Relaxed surfaces of GaPdLi2 (F-43m)

Miller indices refer to the conventional cell with roughly a = 6.0 Å. A slab's termination, or an adsorbate's site, needn't be the most stable one. Unless it was free, the lattice is the bulk crystal's, which may come from another functional.

A (111) slab (3 Ga, 6 Li and 3 Pd atoms), relaxed in RPBE with the first 4 atoms held:
12
Lattice="4.3671 0 0 -2.1836 3.782 0 0 0 24.0858" pbc="T T F"
Li 2.184 1.261 10.706
Pd 0 0 11.597
Ga 0 2.521 12.489
Li 2.184 1.261 13.38
Li 0 2.521 7.04
Pd 2.184 1.261 8.209
Ga 0 0 8.725
Li 0 2.521 9.771
Li 0 0 14.243
Pd 0 2.521 15.303
Ga 2.184 1.261 15.96
Li 0 0 16.981

A (111) slab with H added as an adsorbate (9 Ga, 1 H, 18 Li and 9 Pd atoms), relaxed in RPBE with the first 24 atoms held:
37
Lattice="0 7.5641 0 -6.5507 3.782 0 0 0 24.0858" pbc="T T F"
Li 0 0 5.854
Li -2.184 3.782 5.854
Li -4.367 7.564 5.854
Ga -2.184 1.261 6.876
Ga -4.367 5.043 6.876
Ga 0 5.043 6.876
Pd -4.367 2.521 7.533
Pd 0 2.521 7.533
Pd -2.184 6.303 7.533
Li 0 0 8.593
Li -2.184 3.782 8.593
Li -4.367 7.564 8.593
Li -2.184 1.261 9.456
Li -4.367 5.043 9.456
Li 0 5.043 9.456
Ga -4.367 2.521 10.347
Ga 0 2.521 10.347
Ga -2.184 6.303 10.347
Pd 0 0 11.239
Pd -2.184 3.782 11.239
Pd -4.367 7.564 11.239
Li -2.184 1.261 12.13
Li -4.367 5.043 12.13
Li 0 5.043 12.13
Li -4.368 2.523 13.063
Li -6.549 6.302 13.063
Li -2.217 6.284 13.052
Ga -0.032 7.546 14.021
Ga -2.184 3.787 14.064
Ga -4.363 7.561 14.064
Pd -2.198 1.273 14.62
Pd -6.547 8.806 14.62
Pd -4.371 5.04 14.747
Li -2.235 6.273 15.814
Li -4.442 2.68 15.875
Li -6.45 6.159 15.875
H -4.805 4.79 16.369

A (111) slab with H added as an adsorbate (9 Ga, 1 H, 18 Li and 9 Pd atoms), relaxed in RPBE with the first 24 atoms held:
37
Lattice="0 7.5641 0 -6.5507 3.782 0 0 0 24.0858" pbc="T T F"
Li -4.367 2.521 5.79
Li 0 2.521 5.79
Li -2.184 6.303 5.79
Pd -2.184 1.261 6.959
Pd -4.367 5.043 6.959
Pd 0 5.043 6.959
Ga 0 0 7.475
Ga -2.184 3.782 7.475
Ga -4.367 7.564 7.475
Li -4.367 2.521 8.521
Li 0 2.521 8.521
Li -2.184 6.303 8.521
Li -2.184 1.261 9.456
Li -4.367 5.043 9.456
Li 0 5.043 9.456
Pd 0 0 10.347
Pd -2.184 3.782 10.347
Pd -4.367 7.564 10.347
Ga -4.367 2.521 11.239
Ga 0 2.521 11.239
Ga -2.184 6.303 11.239
Li -2.184 1.261 12.13
Li -4.367 5.043 12.13
Li 0 5.043 12.13
Li -6.518 3.801 13.032
Li -2.226 3.811 13.001
Li -4.363 7.512 13.001
Pd -0.052 2.576 13.974
Pd -2.156 6.319 14.021
Pd -4.346 10.013 13.974
Ga -4.374 5.039 14.63
Ga -2.15 1.241 14.701
Ga 0 5.082 14.701
Li -2.242 3.807 15.718
Li -4.375 7.501 15.718
Li -6.371 3.886 15.829
H -4.608 4.904 16.309
